Relaxed structures from a DFT study of N on S's site in free-standing monolayer WSSe (Janus 2H)

They can include metastable forms and reference structures, such as a clean host or a free molecule. Learned potentials proposed many of the starting structures, and made any amorphous part.

A slab (NS35Se36W36, charge +1), relaxed in rev-vdW-DF2:
108
Lattice="19.4273 0 0 -9.7137 16.8245 0 0 0 19" pbc="T T F"
Se 0 1.869 7.763
Se 3.246 1.87 7.966
Se 6.482 1.868 7.974
Se 9.714 1.872 7.973
Se 12.946 1.868 7.973
Se 16.182 1.87 7.965
Se -1.623 4.68 7.965
Se 1.623 4.681 7.966
Se 4.857 4.673 7.981
Se 8.094 4.675 7.979
Se 11.333 4.675 7.979
Se 14.57 4.674 7.98
Se -3.239 7.483 7.973
Se 0 7.49 7.96
Se 3.239 7.483 7.973
Se 6.477 7.476 7.979
Se 9.714 7.478 7.981
Se 12.95 7.477 7.979
Se -4.86 10.28 7.973
Se -1.62 10.285 7.966
Se 1.62 10.285 7.966
Se 4.859 10.28 7.973
Se 8.096 10.281 7.979
Se 11.331 10.281 7.979
Se -6.472 13.082 7.974
Se -3.236 13.083 7.966
Se 0 13.086 7.963
Se 3.236 13.083 7.966
Se 6.472 13.082 7.973
Se 9.714 13.086 7.981
Se -8.091 15.883 7.966
Se -4.847 15.884 7.96
Se -1.615 15.889 7.966
Se 1.615 15.89 7.966
Se 4.847 15.884 7.959
Se 8.091 15.883 7.965
W 0 0.091 9.639
W -1.54 2.759 9.639
W 1.54 2.759 9.639
W 9.714 0 9.685
W 4.856 2.797 9.688
W 8.096 2.804 9.691
W 11.332 2.804 9.691
W 14.572 2.797 9.688
W -3.231 5.61 9.688
W 0 5.616 9.674
W 3.231 5.611 9.688
W 6.472 5.606 9.695
W 9.714 5.607 9.695
W 12.955 5.606 9.695
W -4.857 8.413 9.691
W -1.616 8.416 9.683
W 1.616 8.416 9.683
W 4.857 8.413 9.691
W 8.094 8.413 9.695
W 11.333 8.413 9.695
W -6.476 11.216 9.691
W -3.238 11.216 9.685
W 0 11.218 9.681
W 3.238 11.216 9.684
W 6.475 11.216 9.691
W 9.714 11.221 9.695
W -8.089 14.025 9.688
W -4.852 14.021 9.683
W -1.617 14.019 9.681
W 1.617 14.02 9.681
W 4.853 14.021 9.683
W 8.089 14.025 9.688
W -6.469 16.82 9.674
W -3.236 16.82 9.683
W 3.236 16.82 9.683
W 6.469 16.821 9.674
N 0 1.87 10.545
S 3.196 1.867 11.193
S 6.475 1.861 11.227
S 9.714 1.866 11.231
S 12.953 1.862 11.226
S 16.231 1.867 11.193
S -1.596 4.638 11.193
S 1.596 4.639 11.192
S 4.847 4.668 11.228
S 8.093 4.671 11.236
S 11.334 4.671 11.236
S 14.58 4.668 11.228
S -3.23 7.48 11.226
S 0 7.481 11.223
S 3.23 7.481 11.226
S 6.473 7.478 11.236
S 9.714 7.478 11.237
S 12.954 7.478 11.236
S -4.854 10.283 11.231
S -1.617 10.285 11.225
S 1.617 10.285 11.225
S 4.854 10.283 11.231
S 8.093 10.284 11.236
S 11.334 10.284 11.236
S -6.47 13.091 11.226
S -3.234 13.086 11.225
S 0 13.086 11.223
S 3.234 13.086 11.225
S 6.469 13.091 11.226
S 9.713 13.097 11.228
S -8.114 15.928 11.193
S -4.854 15.888 11.223
S -1.617 15.886 11.225
S 1.617 15.886 11.225
S 4.854 15.889 11.223
S 8.113 15.928 11.193

A slab (NS35Se36W36, net moment 1 μB), relaxed in rev-vdW-DF2:
108
Lattice="19.4273 0 0 -9.7137 16.8245 0 0 0 19" pbc="T T F"
Se 0 1.869 7.754
Se 3.243 1.873 7.953
Se 6.479 1.869 7.978
Se 9.714 1.871 7.985
Se 12.949 1.869 7.977
Se 16.184 1.873 7.952
Se -1.625 4.676 7.952
Se 1.625 4.676 7.953
Se 4.86 4.675 7.978
Se 8.096 4.674 7.988
Se 11.332 4.674 7.988
Se 14.567 4.676 7.977
Se -3.239 7.48 7.977
Se 0 7.485 7.964
Se 3.239 7.48 7.977
Se 6.477 7.478 7.988
Se 9.714 7.478 7.991
Se 12.951 7.478 7.988
Se -4.858 10.281 7.985
Se -1.62 10.284 7.979
Se 1.62 10.284 7.979
Se 4.859 10.281 7.985
Se 8.095 10.281 7.988
Se 11.333 10.281 7.988
Se -6.474 13.084 7.978
Se -3.237 13.084 7.98
Se 0 13.086 7.98
Se 3.237 13.084 7.979
Se 6.474 13.084 7.977
Se 9.714 13.082 7.978
Se -8.095 15.884 7.953
Se -4.85 15.886 7.965
Se -1.617 15.89 7.98
Se 1.617 15.89 7.979
Se 4.851 15.886 7.964
Se 8.096 15.883 7.953
W 0 0.097 9.621
W -1.535 2.756 9.621
W 1.535 2.756 9.621
W 3.234 0.002 9.667
W 6.472 -0.001 9.69
W 9.714 0 9.697
W 12.956 -0.001 9.689
W 16.193 0.002 9.666
W 4.85 2.802 9.684
W 8.092 2.803 9.699
W 11.336 2.803 9.699
W 14.578 2.803 9.683
W -3.233 5.602 9.683
W 0 5.604 9.666
W 3.233 5.603 9.684
W 6.472 5.606 9.7
W 9.714 5.607 9.704
W 12.955 5.606 9.7
W -4.854 8.41 9.699
W -1.616 8.409 9.69
W 1.616 8.409 9.69
W 4.854 8.41 9.699
W 8.094 8.413 9.704
W 11.334 8.413 9.704
W -6.476 11.22 9.699
W -3.238 11.216 9.697
W 0 11.216 9.694
W 3.238 11.216 9.696
W 6.476 11.22 9.699
W 9.714 11.22 9.7
W -8.097 14.028 9.684
W -4.858 14.024 9.69
W -1.619 14.021 9.695
W 1.619 14.021 9.694
W 4.858 14.024 9.689
W 8.097 14.028 9.684
N 0 1.869 10.572
S 3.181 1.873 11.192
S 6.462 1.866 11.233
S 9.714 1.868 11.24
S 12.966 1.866 11.232
S 16.247 1.873 11.192
S -1.593 4.622 11.192
S 1.593 4.622 11.192
S 4.843 4.666 11.231
S 8.091 4.67 11.243
S 11.337 4.67 11.243
S 14.584 4.666 11.23
S -3.228 7.467 11.232
S 0 7.462 11.224
S 3.228 7.468 11.232
S 6.471 7.476 11.243
S 9.714 7.478 11.246
S 12.956 7.476 11.243
S -4.855 10.282 11.24
S -1.617 10.278 11.234
S 1.618 10.278 11.234
S 4.856 10.282 11.239
S 8.094 10.287 11.243
S 11.333 10.287 11.243
S -6.48 13.099 11.233
S -3.24 13.089 11.235
S 0 13.086 11.236
S 3.241 13.089 11.234
S 6.48 13.099 11.232
S 9.714 13.102 11.231
S -8.126 15.938 11.192
S -4.87 15.897 11.225
S -1.623 15.89 11.235
S 1.623 15.89 11.234
S 4.87 15.897 11.224
S 8.126 15.938 11.192

A slab (NS35Se36W36, charge -1), relaxed in rev-vdW-DF2:
108
Lattice="19.4273 0 0 -9.7137 16.8245 0 0 0 19" pbc="T T F"
Se 0 1.869 7.742
Se 16.19 1.879 7.949
Se -1.627 4.668 7.949
Se 8.104 15.885 7.95
Se 3.237 1.88 7.951
Se 6.475 1.87 7.988
Se 9.714 1.87 8.001
Se 12.952 1.87 7.987
Se 1.628 4.667 7.95
Se 4.865 4.678 7.982
Se 8.097 4.673 8.001
Se 11.331 4.673 8.001
Se 14.563 4.678 7.981
Se -3.237 7.477 7.987
Se 0 7.477 7.976
Se 3.238 7.477 7.987
Se 6.477 7.48 8.001
Se 9.714 7.478 8.006
Se 12.951 7.48 8.001
Se -4.857 10.282 8.001
Se -1.619 10.282 7.997
Se 1.619 10.281 7.997
Se 4.857 10.281 8
Se 8.094 10.28 8.001
Se 11.334 10.28 8.001
Se -6.476 13.087 7.988
Se -3.238 13.086 7.997
Se 0 13.086 7.999
Se 3.238 13.086 7.997
Se 6.477 13.086 7.987
Se 9.714 13.077 7.982
Se -8.104 15.886 7.951
Se -4.858 15.89 7.977
Se -1.619 15.89 7.997
Se 1.619 15.89 7.997
Se 4.857 15.89 7.975
W 0 0.114 9.615
W -1.521 2.747 9.614
W 1.519 2.747 9.616
W 3.222 0.009 9.668
W 6.466 0.002 9.703
W 9.714 0 9.712
W 12.961 0.002 9.701
W 16.205 0.009 9.667
W 4.847 2.81 9.688
W 8.089 2.8 9.712
W 11.339 2.801 9.711
W 14.581 2.809 9.687
W 0 5.59 9.667
W 3.238 5.597 9.688
W 6.473 5.607 9.71
W 9.714 5.606 9.718
W 12.955 5.606 9.71
W 16.191 5.596 9.687
W -4.85 8.408 9.712
W -1.615 8.403 9.702
W 1.616 8.403 9.702
W 4.851 8.409 9.711
W 8.093 8.413 9.718
W 11.335 8.413 9.718
W -6.476 11.224 9.712
W -3.238 11.217 9.712
W 0 11.214 9.711
W 3.238 11.216 9.712
W 6.476 11.224 9.711
W 9.714 11.22 9.71
W -4.863 14.028 9.703
W -1.62 14.021 9.712
W 1.621 14.021 9.711
W 4.864 14.028 9.701
W 8.104 14.027 9.688
W 11.323 14.027 9.688
N -0.001 1.869 10.613
S 3.164 1.883 11.197
S 6.452 1.87 11.244
S 12.975 1.87 11.243
S 16.263 1.882 11.196
S -1.593 4.603 11.196
S 1.594 4.603 11.197
S 4.843 4.666 11.238
S 14.585 4.665 11.237
S 0 7.445 11.231
S -3.226 7.457 11.243
S 3.226 7.457 11.244
S -1.617 10.272 11.248
S 1.618 10.272 11.248
S -6.488 13.106 11.244
S -3.245 13.092 11.249
S 3.246 13.092 11.248
S 6.488 13.106 11.244
S 9.714 13.102 11.238
S -8.143 15.947 11.197
S -4.885 15.906 11.232
S -1.628 15.894 11.249
S 1.628 15.894 11.248
S 4.885 15.906 11.231
S 8.142 15.947 11.197
S 9.714 1.869 11.252
S 8.089 4.669 11.254
S 11.339 4.669 11.254
S 6.469 7.475 11.254
S 9.714 7.478 11.258
S 12.958 7.475 11.254
S -4.856 10.282 11.252
S 4.856 10.282 11.252
S 8.094 10.289 11.254
S 11.334 10.289 11.254
S 0 13.086 11.252
